Relaxed point defects in InAlAs2 (P-4m2)

Each is one defect in a periodic cell, named by the atoms that it adds and removes. Nearby atoms may have rearranged, and its site needn't be the most stable one. Unless it was free, the lattice is the bulk crystal's, which may come from another functional.

Ag in place of one Al atom (AgAl11As24In12, charge -2), relaxed in r2SCAN+rVV10:
48
Lattice="-4.1443 -8.2885 -5.8745 4.1443 -8.2885 5.8745 -8.2885 4.1443 5.8745" pbc="T T T"
Al -6.243 -6.223 -2.998
Al -2.059 -10.368 -2.888
As -2.091 -12.459 -1.623
As -2.06 -8.365 -1.565
As -6.203 -8.269 -1.584
As -6.2 -4.174 -1.617
As -2.065 -4.082 -1.577
In -0.048 -16.532 0.018
In -0.041 -12.471 0.008
In -4.142 -12.433 0.005
In -8.283 -8.271 0
In -4.096 -8.312 -0.002
In -0.031 -8.329 -0.002
In -8.24 -4.109 0.009
In -4.104 -4.101 -0.018
In -0.041 -4.083 -0.005
As -0.003 -6.204 1.548
As -0.081 -14.501 1.57
As -4.17 -10.373 1.623
As 0.008 -10.385 1.599
As -8.283 -6.207 1.602
As -4.141 -6.205 1.575
As -8.198 -2.076 1.574
As -4.101 -2.051 1.617
As 0.038 -2.038 1.612
Al -2.066 -10.383 2.933
Al -6.203 -6.222 2.941
Al -2.058 -6.207 2.904
Al 2.047 -6.219 2.911
Ag -10.36 -2.087 2.925
Al -6.187 -2.061 2.906
Al -2.029 -2.047 2.944
Al -6.231 -10.375 2.975
Al 2.049 -10.36 2.985
As -2.064 -8.278 4.24
As -6.229 -12.44 4.319
As -6.217 -8.29 4.302
As 2.052 -8.268 4.25
As -6.218 -4.137 4.277
As -2.069 -4.14 4.272
As -6.225 0.001 4.292
In -4.108 -8.333 5.887
In -0.006 -8.287 5.868
In -4.149 -4.156 5.874
As -4.179 -6.225 7.469
As -0.068 -6.216 7.472
As -4.145 -2.072 7.466
Al -2.121 -6.212 8.83

Ag in place of one Al atom (AgAl11As24In12, atomic moments summing to 1.2 μB), relaxed in r2SCAN+rVV10:
48
Lattice="-4.1443 -8.2885 -5.8745 4.1443 -8.2885 5.8745 -8.2885 4.1443 5.8745" pbc="T T T"
Al -6.325 -6.222 -2.939
As -2.084 -12.448 -1.593
As -2.084 -8.361 -1.585
As -6.232 -8.295 -1.597
As -6.238 -4.15 -1.604
As -2.081 -4.069 -1.593
In -0.022 -16.549 0.015
In -0.013 -12.455 0.007
In -8.279 -8.284 0.022
In -4.151 -8.296 -0.012
In -4.155 -4.153 -0.019
In -8.268 -4.115 0.046
As -0.148 -14.5 1.625
As -4.163 -10.367 1.597
As -0.021 -10.362 1.576
As -8.258 -6.215 1.613
As -4.141 -6.222 1.581
As 0.001 -6.217 1.569
As -8.144 -2.056 1.638
As -4.074 -2.07 1.57
As 0.019 -2.067 1.587
Ag -10.367 -2.074 2.825
Al -2.086 -10.368 2.931
Al -10.343 -6.249 2.912
Al -2.067 -6.219 2.919
Al -6.106 -2.064 2.94
Al -2.037 -2.075 2.938
Al -6.218 -10.36 2.968
Al -6.191 -6.226 2.959
As -6.214 -12.417 4.328
As -6.204 -8.296 4.318
As -2.077 -8.291 4.257
As 2.06 -8.275 4.272
As -2.068 -4.151 4.265
As -6.185 -4.142 4.281
As -6.196 0.002 4.294
In -8.284 -4.144 5.836
In -8.294 0.009 5.847
In -4.115 -8.299 5.905
In -0.015 -8.283 5.863
In -4.125 -4.14 5.883
In -0.013 -4.149 5.879
As -4.155 -6.204 7.477
As -0.085 -6.217 7.464
As -4.136 -2.07 7.485
Al -6.236 -6.182 8.778
Al -6.223 -2.072 8.786
Al -2.112 -6.202 8.853

Ag in place of one Al atom (AgAl11As24In12, charge +2, atomic moments summing to 1.2 μB), relaxed in r2SCAN+rVV10:
48
Lattice="-4.1443 -8.2885 -5.8745 4.1443 -8.2885 5.8745 -8.2885 4.1443 5.8745" pbc="T T T"
Al -6.314 -6.226 -2.906
As -2.092 -12.441 -1.588
As -2.099 -8.375 -1.632
As -6.242 -8.31 -1.605
As -6.219 -4.143 -1.606
As -2.103 -4.068 -1.617
In -8.278 -8.299 0.035
In -4.167 -8.281 -0.019
In -4.163 -4.152 0.009
In -8.264 -4.137 0.037
As -0.123 -14.511 1.621
As -4.155 -10.361 1.585
As -0.03 -10.354 1.589
As -8.246 -6.221 1.604
As -4.138 -6.229 1.58
As -0.009 -6.216 1.572
As -8.16 -2.078 1.64
As -4.103 -2.068 1.571
As -0.006 -2.068 1.575
Al -2.099 -10.358 2.937
Al -10.345 -6.276 2.857
Al -2.074 -6.23 2.93
Ag -10.361 -2.079 2.863
Al -2.054 -2.084 2.938
Al -6.209 -10.353 2.962
Al -6.189 -6.228 2.955
Al -6.107 -2.06 2.986
As -6.194 -12.413 4.315
As -6.203 -8.292 4.319
As -2.08 -8.299 4.276
As 2.055 -8.252 4.284
As -6.188 -4.152 4.286
As -2.079 -4.155 4.256
As -6.198 0.009 4.303
In -8.283 -4.131 5.823
In -8.303 0.001 5.843
In -8.29 -8.285 5.864
In -4.135 -8.259 5.909
In -0.015 -8.284 5.873
In -4.117 -4.139 5.894
In -0.025 -4.143 5.876
As -4.133 -6.199 7.507
As -0.05 -6.212 7.452
As -4.133 -2.071 7.497
Al -6.229 -6.153 8.777
Al -6.224 -2.071 8.77
Al -2.07 -6.203 8.864
In -4.147 -4.141 11.732

Ag in place of one Al atom (AgAl11As24In12, charge +4), relaxed in r2SCAN+rVV10:
48
Lattice="-4.1443 -8.2885 -5.8745 4.1443 -8.2885 5.8745 -8.2885 4.1443 5.8745" pbc="T T T"
Al -6.335 -6.204 -2.902
As -2.118 -8.34 -1.69
As -2.104 -4.045 -1.69
As -2.113 -12.441 -1.591
As -6.25 -8.3 -1.636
As -6.227 -4.116 -1.62
In -8.263 -8.291 0.048
In -4.179 -8.274 -0.032
In -4.172 -4.157 -0.012
In -8.267 -4.137 0.068
As -4.106 -2.057 1.529
As -0.124 -14.48 1.629
As -4.156 -10.344 1.567
As -0.047 -10.331 1.567
As -8.234 -6.217 1.626
As -4.141 -6.22 1.555
As -0.02 -6.211 1.571
As -0.017 -2.07 1.571
As -8.15 -2.04 1.679
Al -10.348 -6.29 2.849
Ag -10.363 -2.056 2.834
Al -2.11 -10.336 2.921
Al -2.091 -6.217 2.92
Al -2.07 -2.08 2.93
Al -6.19 -10.344 2.963
Al -6.17 -6.233 2.962
Al -6.068 -2.07 3.013
As -2.094 -4.147 4.236
As -6.168 -12.409 4.317
As -6.198 -8.291 4.324
As -2.087 -8.29 4.264
As 2.065 -8.248 4.276
As -6.185 -4.16 4.286
As -6.183 0.005 4.305
In -8.296 -8.258 5.847
In -0.018 -8.261 5.849
In -8.294 -4.113 5.8
In -8.311 -0.001 5.812
In -4.133 -8.239 5.91
In -4.108 -4.124 5.899
In -0.043 -4.122 5.872
As -0.051 -6.201 7.426
As -4.108 -6.186 7.506
As -4.119 -2.067 7.513
Al -6.23 -6.11 8.711
Al -6.222 -2.052 8.749
Al -2.049 -6.205 8.872
In -4.125 -4.141 11.719

Ag in place of one Al atom (AgAl11As24In12, charge -1, atomic moments summing to 0.6 μB), relaxed in r2SCAN+rVV10:
48
Lattice="-4.1443 -8.2885 -5.8745 4.1443 -8.2885 5.8745 -8.2885 4.1443 5.8745" pbc="T T T"
Al -6.264 -6.228 -2.985
As -2.086 -12.428 -1.613
As -6.219 -8.278 -1.588
As -6.198 -4.17 -1.627
As -2.07 -8.352 -1.526
As -2.07 -4.111 -1.539
In -0.024 -12.477 -0.002
In -8.29 -8.276 0.005
In -4.146 -8.291 0.015
In -8.238 -4.108 -0.007
In -4.133 -4.117 0.001
In -0.015 -4.089 0.006
As -0.094 -14.524 1.581
As -4.163 -10.372 1.609
As -0.004 -10.387 1.585
As -8.27 -6.199 1.592
As -4.147 -6.205 1.595
As 0.003 -6.194 1.572
As -8.188 -2.09 1.587
As -4.097 -2.055 1.609
As 0.025 -2.027 1.601
Al -2.073 -10.376 2.932
Al -10.343 -6.202 2.931
Al -2.062 -6.214 2.92
Ag -10.364 -2.087 2.891
Al -6.171 -2.055 2.914
Al -2.036 -2.058 2.946
Al -6.228 -10.369 2.963
Al 2.055 -10.386 2.953
Al -6.209 -6.221 2.952
As -2.067 -8.288 4.248
As 2.046 -8.283 4.247
As -6.22 -12.429 4.308
As -6.212 -8.294 4.302
As -6.205 -4.134 4.277
As -2.071 -4.144 4.273
As -6.221 0.006 4.29
In -4.113 -8.331 5.888
In -0.008 -8.292 5.867
In 4.1 -8.252 5.86
In -4.142 -4.154 5.881
In -8.277 -4.147 5.877
In -0.004 -4.149 5.877
As -4.169 -6.229 7.47
As -0.067 -6.219 7.464
As -4.145 -2.069 7.47
Al -2.113 -6.207 8.833
Al -6.23 -2.069 8.789

Ag in place of one Al atom (AgAl11As24In12, charge +1, atomic moments summing to 1.7 μB), relaxed in r2SCAN+rVV10:
48
Lattice="-4.1443 -8.2885 -5.8745 4.1443 -8.2885 5.8745 -8.2885 4.1443 5.8745" pbc="T T T"
Al -6.276 -6.219 -2.921
As -2.093 -12.45 -1.595
As -2.089 -8.372 -1.598
As -6.229 -8.296 -1.601
As -6.218 -4.142 -1.601
As -2.085 -4.054 -1.601
In -8.278 -8.29 0.024
In -4.157 -8.296 0
In -8.277 -4.146 0.027
In -4.155 -4.146 0.006
As -0.102 -14.495 1.579
As -4.155 -10.367 1.598
As -0.021 -10.363 1.586
As -8.264 -6.221 1.607
As -4.138 -6.222 1.581
As -0.006 -6.218 1.577
As -8.178 -2.063 1.592
As -4.122 -2.065 1.584
As -0.004 -2.066 1.593
Al -2.087 -10.36 2.936
Al -10.351 -6.262 2.903
Al -6.195 -6.224 2.949
Al -2.072 -6.218 2.928
Ag -10.362 -2.073 2.9
Al -2.062 -2.077 2.945
Al -6.216 -10.359 2.956
Al -6.15 -2.072 2.979
As -6.203 -12.426 4.303
As -6.204 -8.291 4.299
As -2.073 -8.29 4.268
As 2.058 -8.269 4.28
As -6.201 -4.155 4.288
As -2.076 -4.15 4.267
As -6.203 0.003 4.296
In -8.293 -8.282 5.855
In -4.131 -8.27 5.891
In -0.013 -8.281 5.876
In -8.289 -4.146 5.85
In -4.128 -4.137 5.886
In -0.016 -4.142 5.879
In -8.295 0.005 5.858
As -4.136 -6.201 7.481
As -0.036 -6.212 7.461
As -4.138 -2.072 7.485
Al -6.225 -6.166 8.773
Al -2.079 -6.213 8.843
Al -6.223 -2.071 8.782
In -4.145 -4.145 11.74

Ag in place of one Al atom (AgAl11As24In12, charge +3, atomic moments summing to 0.6 μB), relaxed in r2SCAN+rVV10:
48
Lattice="-4.1443 -8.2885 -5.8745 4.1443 -8.2885 5.8745 -8.2885 4.1443 5.8745" pbc="T T T"
Al -6.353 -6.209 -2.886
As -2.108 -4.054 -1.651
As -2.102 -12.451 -1.569
As -6.252 -8.304 -1.61
As -2.111 -8.349 -1.648
As -6.242 -4.122 -1.595
In -0.004 -12.418 -0.005
In -8.275 -8.287 0.048
In -4.177 -8.279 -0.027
In -4.175 -4.162 -0.008
In -8.279 -4.13 0.075
As -4.085 -2.062 1.545
As -4.157 -10.35 1.582
As -0.041 -10.337 1.581
As -8.24 -6.217 1.637
As -4.141 -6.226 1.572
As -0.011 -6.218 1.583
As -0.003 -2.079 1.589
As -0.145 -14.486 1.666
As -8.14 -2.04 1.696
Ag -10.363 -2.063 2.825
Al -2.107 -10.346 2.936
Al -10.342 -6.288 2.872
Al -2.086 -6.219 2.929
Al -2.06 -2.082 2.94
Al -6.2 -10.344 2.973
Al -6.174 -6.229 2.972
Al -6.062 -2.063 2.998
As -6.187 -12.406 4.333
As -6.2 -8.292 4.336
As -2.085 -8.292 4.272
As 2.066 -8.259 4.294
As -6.179 -4.15 4.292
As -2.082 -4.149 4.251
As -6.19 0.007 4.313
In -8.285 -4.119 5.807
In -8.307 -0.007 5.822
In -8.278 -12.427 5.873
In -4.129 -8.251 5.915
In -0.02 -8.268 5.859
In -4.109 -4.123 5.899
In -0.04 -4.133 5.883
As -0.066 -6.207 7.448
As -4.121 -6.186 7.504
As -4.123 -2.065 7.514
Al -6.227 -6.131 8.73
Al -6.218 -2.062 8.767
Al -2.072 -6.2 8.877
